Relaxed structures from a DFT study of the aqueous half-reaction [Ir(NH3)6]⁴⁺ + e⁻ ⇌ [Ir(NH3)6]³⁺

They can include metastable forms and fragments. Learned potentials proposed many of the starting structures.

A dissolved species (18 H, 1 Ir and 6 N atoms, charge +4, doublet), relaxed in B3LYP-D4 in a continuum of water:
25
pbc="F F F"
Ir 0.01 0.003 0.006
N -1.172 0.795 -1.53
H -1.352 1.8 -1.401
H -2.089 0.335 -1.6
H -0.731 0.692 -2.455
N 1.131 -0.777 1.588
H 0.517 -1.121 2.341
H 1.748 -0.078 2.022
H 1.716 -1.577 1.313
N -1.174 1.039 1.382
H -1.507 0.412 2.13
H -2.017 1.452 0.962
H -0.665 1.797 1.854
N -1.293 -1.636 0.092
H -1.458 -2.026 -0.846
H -2.219 -1.391 0.468
H -0.929 -2.409 0.665
N 1.205 -1.043 -1.356
H 1.359 -0.494 -2.214
H 2.14 -1.254 -0.982
H 0.79 -1.933 -1.661
N 1.315 1.626 -0.159
H 0.952 2.484 0.278
H 1.483 1.863 -1.148
H 2.24 1.439 0.25

A dissolved species (18 H, 1 Ir and 6 N atoms, charge +4, doublet), relaxed in B3LYP-D4 in a continuum of water:
25
pbc="F F F"
Ir -0.015 0 0.008
N 0.357 -1.84 0.935
H -0.18 -1.959 1.803
H 1.346 -1.992 1.166
H 0.085 -2.622 0.321
N 1.987 0.51 0.363
H 2.254 1.41 -0.057
H 2.206 0.569 1.367
H 2.628 -0.194 -0.03
N -0.562 0.841 1.841
H -0.097 1.75 1.983
H -1.572 1.025 1.912
H -0.297 0.258 2.646
N -0.431 1.837 -0.905
H 0.164 2.588 -0.526
H -1.404 2.135 -0.754
H -0.272 1.834 -1.921
N -1.979 -0.604 -0.371
H -2.462 -0.016 -1.062
H -2.56 -0.625 0.477
H -1.997 -1.563 -0.75
N 0.609 -0.741 -1.851
H -0.173 -0.926 -2.493
H 1.149 -1.612 -1.774
H 1.219 -0.064 -2.329

A dissolved species (18 H, 1 Ir and 6 N atoms, charge +4, doublet), relaxed in B3LYP-D4 in a continuum of water:
25
pbc="F F F"
Ir 0 0 0
N 0.818 0.361 -1.89
H 0.784 1.352 -2.161
H 1.797 0.057 -1.974
H 0.299 -0.149 -2.621
N 0.29 2.009 0.496
H -0.582 2.553 0.502
H 0.947 2.49 -0.132
H 0.688 2.1 1.443
N 1.901 -0.497 0.726
H 2.448 -1.009 0.02
H 1.865 -1.103 1.556
H 2.462 0.328 0.978
N -0.818 -0.36 1.89
H -1.796 -0.054 1.975
H -0.297 0.148 2.621
H -0.786 -1.352 2.16
N -1.9 0.496 -0.728
H -2.459 -0.328 -0.985
H -2.45 1.003 -0.021
H -1.864 1.106 -1.555
N -0.292 -2.008 -0.495
H -0.967 -2.481 0.12
H -0.667 -2.101 -1.451
H 0.576 -2.559 -0.477

A dissolved species (18 H, 1 Ir and 6 N atoms, charge +4, doublet), relaxed in B3LYP-D4 in a continuum of water:
25
pbc="F F F"
Ir 0.001 0 0
N 0.092 -2.082 0.189
H -0.551 -2.45 0.903
H -0.114 -2.574 -0.691
H 1.034 -2.39 0.47
N 0.955 0.196 1.853
H 0.32 0.052 2.649
H 1.705 -0.502 1.962
H 1.4 1.114 1.98
N -0.091 2.082 -0.191
H -1.034 2.389 -0.472
H 0.116 2.577 0.686
H 0.549 2.448 -0.908
N 1.873 -0.012 -0.934
H 2.537 -0.608 -0.419
H 2.307 0.919 -0.979
H 1.844 -0.384 -1.892
N -0.956 -0.198 -1.851
H -1.42 -1.109 -1.965
H -0.319 -0.077 -2.649
H -1.693 0.512 -1.969
N -1.871 0.014 0.935
H -2.308 -0.915 0.979
H -1.842 0.386 1.893
H -2.534 0.613 0.421

A dissolved species (18 H, 1 Ir and 6 N atoms, charge +4, doublet), relaxed in B3LYP-D4 in a continuum of water:
25
pbc="F F F"
Ir -0.007 0.001 0.008
N -0.695 -0.472 1.925
H -1.619 -0.067 2.123
H -0.801 -1.492 2.035
H -0.059 -0.171 2.675
N 1.479 1.213 0.846
H 2.363 0.715 1.01
H 1.192 1.623 1.744
H 1.711 2.007 0.231
N 0.635 0.418 -1.939
H -0.151 0.59 -2.579
H 1.234 1.254 -1.982
H 1.189 -0.347 -2.347
N -1.268 1.664 -0.067
H -1.568 1.979 0.865
H -0.794 2.47 -0.502
H -2.116 1.501 -0.625
N -1.505 -1.214 -0.797
H -1.483 -2.153 -0.37
H -1.409 -1.361 -1.81
H -2.45 -0.846 -0.628
N 1.336 -1.61 0.045
H 2.263 -1.322 -0.297
H 1.483 -1.989 0.99
H 1.04 -2.392 -0.553

A dissolved species (18 H, 1 Ir and 6 N atoms, charge +4, doublet), relaxed in B3LYP-D4 in a continuum of water:
25
pbc="F F F"
Ir 0.011 -0.006 0.008
N -1.927 0.452 0.655
H -2.585 0.499 -0.136
H -1.987 1.362 1.132
H -2.302 -0.254 1.302
N -0.741 -1.779 -0.806
H -1.76 -1.871 -0.709
H -0.546 -1.837 -1.816
H -0.318 -2.616 -0.384
N 0.396 -0.995 1.805
H 0.027 -0.457 2.604
H -0.038 -1.925 1.865
H 1.402 -1.112 1.983
N 0.782 1.752 0.836
H 0.664 2.575 0.23
H 1.784 1.677 1.056
H 0.312 1.982 1.724
N -0.387 1.067 -1.748
H -0.974 1.891 -1.556
H 0.469 1.421 -2.196
H -0.891 0.514 -2.454
N 1.893 -0.51 -0.733
H 1.833 -0.791 -1.724
H 2.565 0.268 -0.699
H 2.317 -1.306 -0.238

A dissolved species (18 H, 1 Ir and 6 N atoms, charge +4, doublet), relaxed in B3LYP-D4 in a continuum of water:
25
pbc="F F F"
Ir -0.003 0.001 0.013
N -0.054 -0.955 -1.851
H 0.044 -1.976 -1.767
H -0.924 -0.778 -2.37
H 0.712 -0.638 -2.462
N -1.027 -1.61 0.854
H -1.787 -1.928 0.234
H -0.429 -2.431 1.014
H -1.475 -1.375 1.75
N -1.839 0.944 -0.326
H -2.472 0.338 -0.869
H -1.758 1.818 -0.861
H -2.336 1.166 0.546
N 0.957 1.623 -0.904
H 0.963 2.467 -0.317
H 1.934 1.421 -1.156
H 0.483 1.884 -1.78
N 1.826 -0.945 0.38
H 1.795 -1.558 1.205
H 2.152 -1.515 -0.411
H 2.572 -0.258 0.562
N 0.134 0.944 1.87
H 1.079 1.331 2.017
H -0.031 0.298 2.653
H -0.518 1.732 1.978

A dissolved species with 12 outer waters (42 H, 1 Ir, 6 N and 12 O atoms, charge +4, doublet), relaxed in B3LYP-D4 in a continuum of water:
61
pbc="F F F"
Ir -0.192 -0.22 -0.121
N 0.559 -2.07 0.474
H 1.099 -1.953 1.354
H 1.194 -2.468 -0.239
H -0.185 -2.758 0.674
N 1.735 0.608 -0.065
H 1.721 1.615 -0.254
H 2.211 0.501 0.846
H 2.382 0.184 -0.754
N -0.526 0.265 1.877
H -0.535 1.291 2.024
H -1.411 -0.107 2.236
H 0.23 -0.145 2.465
N -0.908 1.63 -0.757
H -0.947 2.294 0.044
H -1.862 1.594 -1.165
H -0.281 2.029 -1.472
N -2.119 -1.033 -0.173
H -2.439 -1.151 -1.148
H -2.807 -0.416 0.289
H -2.162 -1.961 0.278
N 0.11 -0.662 -2.133
H -0.783 -0.849 -2.619
H 0.723 -1.495 -2.238
H 0.566 0.132 -2.611
O 1.052 1.987 -2.953
H 1.968 2.264 -2.794
H 0.818 2.377 -3.809
O 5.553 -0.964 0.533
H 5.748 -1.885 0.773
H 6.421 -0.533 0.473
O 1.633 -1.233 3.016
H 2.466 -0.729 2.843
H 1.742 -1.676 3.87
O 3.68 0.282 2.149
H 4.412 -0.143 1.644
H 4.093 0.963 2.7
O -4.149 0.862 0.802
H -5.014 0.504 1.055
H -4.01 1.65 1.377
O 3.854 -0.675 -1.631
H 4.315 -0.305 -2.398
H 4.538 -0.784 -0.928
O 2.106 -2.718 -1.883
H 2.859 -2.077 -1.877
H 2.383 -3.474 -2.421
O -2.657 -0.73 -3.079
H -3.133 0.077 -2.772
H -3.3 -1.25 -3.583
O -1.826 -3.675 1.074
H -2.066 -3.84 1.999
H -2.07 -4.485 0.6
O -3.635 1.482 -1.804
H -4.107 2.262 -2.132
H -3.98 1.307 -0.894
O -0.975 3.097 1.702
H -0.5 3.913 1.918
H -1.911 3.234 1.98
O -3.653 3.124 2.33
H -3.859 3.041 3.275
H -4.166 3.893 2.03
